Relaxed surfaces of TlNaCs2F6 (Fm-3m)

Miller indices refer to the conventional cell with roughly a = 9.0 Å. A slab's termination, or an adsorbate's site, needn't be the most stable one. Unless it was free, the lattice is the bulk crystal's, which may come from another functional.

A (100) slab (6 Cs, 18 F, 3 Na and 3 Tl atoms), relaxed in r2SCAN+rVV10:
30
Lattice="6.3805 0 0 0 6.3805 0 0 0 29.9152" pbc="T T F"
F 3.19 3.19 8.332
Cs 3.19 0 8.472
Tl 3.19 3.19 10.447
F 1.69 1.563 10.5
F 4.691 1.563 10.5
F 1.69 4.818 10.5
F 4.691 4.818 10.5
Na 0 0 10.652
F 3.19 3.19 12.616
Cs 0 3.19 12.662
F 0 0 12.807
Cs 3.19 0 12.763
Tl 0 0 14.958
F 1.537 1.551 14.958
F 4.843 1.551 14.958
Na 3.19 3.19 14.958
F 1.537 4.829 14.958
F 4.843 4.829 14.958
F 0 0 17.108
Cs 3.19 0 17.152
Cs 0 3.19 17.253
F 3.19 3.19 17.299
Na 0 0 19.263
F 1.69 1.563 19.415
F 4.691 1.563 19.415
F 1.69 4.818 19.415
F 4.691 4.818 19.415
Tl 3.19 3.19 19.468
Cs 3.19 0 21.443
F 3.19 3.19 21.584

A (100) slab (6 Cs, 18 F, 3 Na and 3 Tl atoms), relaxed in r2SCAN+rVV10 with the first 10 atoms held:
30
Lattice="6.3805 0 0 0 6.3805 0 0 0 27.7191" pbc="T T F"
Na 0 0 12.702
F 1.637 1.637 12.702
F 4.743 1.637 12.702
Tl 3.19 3.19 12.702
F 1.637 4.743 12.702
F 4.743 4.743 12.702
F 3.19 3.19 14.898
F 0 0 15.017
Cs 3.19 0 14.958
Cs 0 3.19 14.958
Tl 0 0 8.338
F 1.504 1.504 8.259
F 4.876 1.504 8.259
Na 3.19 3.19 8.265
F 1.504 4.876 8.259
F 4.876 4.876 8.259
F 0 0 10.5
Cs 3.19 0 10.474
Cs 0 3.19 10.474
F 3.19 3.19 10.525
Tl 0 0 17.173
F 1.542 1.542 17.176
F 4.839 1.542 17.176
F 1.542 4.839 17.176
F 4.839 4.839 17.176
Na 3.19 3.19 17.253
F 0 0 19.338
Cs 3.19 0 19.319
Cs 0 3.19 19.319
F 3.19 3.19 19.459

A (110) slab (8 Cs, 24 F, 4 Na and 4 Tl atoms), relaxed in r2SCAN+rVV10:
40
Lattice="6.3805 0 0 0 9.0234 0 0 0 29.0566" pbc="T T F"
F 1.664 0 8.51
F 4.717 0 8.51
Tl 0 0 9.786
Cs 3.19 2.096 9.817
Cs 3.19 6.927 9.817
F 0 2.26 9.903
F 0 6.764 9.903
Na 0 4.512 10.052
F 1.509 0 11.41
F 4.872 0 11.41
F 1.715 4.512 11.355
F 4.666 4.512 11.355
F 3.19 2.333 12.949
Tl 3.19 4.512 12.948
F 3.19 6.69 12.949
Na 3.19 0 12.974
Cs 0 2.22 12.966
Cs 0 6.804 12.966
F 1.625 4.512 14.45
F 4.756 4.512 14.45
F 1.565 0 14.607
F 4.815 0 14.607
Tl 0 0 16.108
F 0 2.179 16.108
Cs 3.19 2.292 16.091
Na 0 4.512 16.082
Cs 3.19 6.732 16.091
F 0 6.845 16.108
F 1.682 4.512 17.647
F 4.699 4.512 17.647
F 1.475 0 17.702
F 4.905 0 17.702
Na 3.19 0 19.005
F 3.19 2.252 19.153
Cs 0 2.415 19.24
Cs 0 6.608 19.24
F 3.19 6.772 19.153
Tl 3.19 4.512 19.27
F 1.527 4.512 20.547
F 4.854 4.512 20.547

A (111) slab (12 Cs, 36 F, 6 Na and 6 Tl atoms), relaxed in r2SCAN+rVV10:
60
Lattice="6.3805 0 0 0 11.0514 0 0 0 32.009" pbc="T T F"
Na 0 3.679 8.672
F 0 1.806 9.617
F 1.663 4.591 9.555
F 4.718 4.591 9.555
Cs 3.19 1.652 9.733
F 3.19 7.283 9.696
Cs 0 7.548 9.693
F 1.554 10.195 9.767
F 4.827 10.195 9.767
Tl 3.19 5.513 10.831
Tl 0 0.015 10.923
F 3.19 3.723 12.053
F 1.61 6.362 12.107
F 4.77 6.362 12.107
Cs 3.19 9.174 12.112
F 1.531 0.963 12.159
F 4.849 0.963 12.159
Cs 0 3.702 12.223
F 0 9.264 12.202
Na 3.19 1.848 13.474
Na 0 7.359 13.455
Cs 3.19 5.54 14.711
Cs 0 11.039 14.74
F 1.554 2.807 14.759
F 4.827 2.807 14.759
F 0 5.471 14.767
F 1.647 8.299 14.768
F 4.733 8.299 14.768
F 3.19 10.996 14.758
Tl 0 3.684 16.005
Tl 3.19 9.21 16.005
F 0 1.896 17.242
F 1.554 4.56 17.25
F 4.827 4.56 17.25
F 1.647 10.12 17.241
F 4.733 10.12 17.241
Cs 3.19 1.828 17.298
Cs 0 7.38 17.27
F 3.19 7.423 17.251
Na 3.19 5.519 18.535
Na 0 0.008 18.554
Cs 0 3.665 19.786
F 0 9.155 19.807
F 1.61 1.006 19.902
F 4.77 1.006 19.902
F 1.531 6.404 19.851
F 4.849 6.404 19.851
Cs 3.19 9.245 19.897
F 3.19 3.645 19.956
Tl 0 7.352 21.086
Tl 3.19 1.854 21.178
F 1.554 8.224 22.242
F 4.827 8.224 22.242
F 3.19 0.084 22.313
Cs 3.19 5.716 22.276
Cs 0 10.871 22.316
F 0 5.562 22.392
F 1.663 2.777 22.454
F 4.718 2.777 22.454
Na 0 3.688 23.337

A (111) slab (16 Cs, 48 F, 8 Na and 8 Tl atoms), relaxed in r2SCAN+rVV10 with the first 22 atoms held:
80
Lattice="6.3805 0 0 0 11.0514 0 0 0 37.2187" pbc="T T F"
Tl 0 3.684 16.005
Tl 3.19 9.21 16.005
Cs 3.19 1.842 17.307
F 0 1.891 17.272
F 1.553 4.58 17.272
F 4.828 4.58 17.272
Cs 0 7.368 17.307
F 3.19 7.416 17.272
F 1.637 10.106 17.272
F 4.743 10.106 17.272
Na 0 0 18.609
Na 3.19 5.526 18.609
F 1.637 0.945 19.946
F 4.743 0.945 19.946
F 3.19 3.635 19.946
Cs 0 3.684 19.912
F 1.553 6.471 19.946
F 4.828 6.471 19.946
F 0 9.161 19.946
Cs 3.19 9.21 19.912
Tl 3.19 1.842 21.214
Tl 0 7.368 21.214
Na 0 3.678 8.688
F 0 1.806 9.632
F 1.664 4.588 9.569
F 4.716 4.588 9.569
Cs 3.19 1.653 9.747
F 3.19 7.28 9.704
Cs 0 7.55 9.703
F 1.553 10.197 9.779
F 4.827 10.197 9.779
Tl 3.19 5.513 10.845
Tl 0 0.016 10.938
F 3.19 3.724 12.069
F 1.611 6.364 12.119
F 4.769 6.364 12.119
Cs 3.19 9.174 12.119
F 1.531 0.961 12.175
F 4.849 0.961 12.175
Cs 0 3.704 12.232
F 0 9.265 12.215
Na 3.19 1.848 13.486
Na 0 7.36 13.466
Cs 3.19 5.54 14.743
F 1.554 2.804 14.77
F 4.827 2.804 14.77
F 0 5.472 14.774
F 1.645 8.301 14.78
F 4.736 8.301 14.78
Cs 0 11.037 14.769
F 3.19 10.998 14.774
F 3.19 0.054 22.444
F 1.637 2.722 22.449
F 4.744 2.722 22.449
Cs 3.19 5.54 22.45
F 0 5.579 22.444
F 1.546 8.276 22.438
F 4.835 8.276 22.438
Cs 0 11.037 22.476
Na 0 3.678 23.733
Na 3.19 9.217 23.752
Cs 3.19 1.822 24.987
F 1.659 4.565 25.044
F 4.721 4.565 25.044
F 3.19 7.312 25.003
F 0 1.802 25.15
Cs 0 7.403 25.1
F 1.579 10.213 25.1
F 4.802 10.213 25.1
Tl 3.19 5.51 26.28
Tl 0 0.012 26.373
F 1.637 6.38 27.44
F 4.743 6.38 27.44
Cs 0 3.873 27.471
Cs 3.19 9.027 27.516
F 0 9.297 27.514
F 1.526 0.938 27.65
F 4.855 0.938 27.65
F 3.19 3.719 27.586
Na 3.19 1.847 28.531
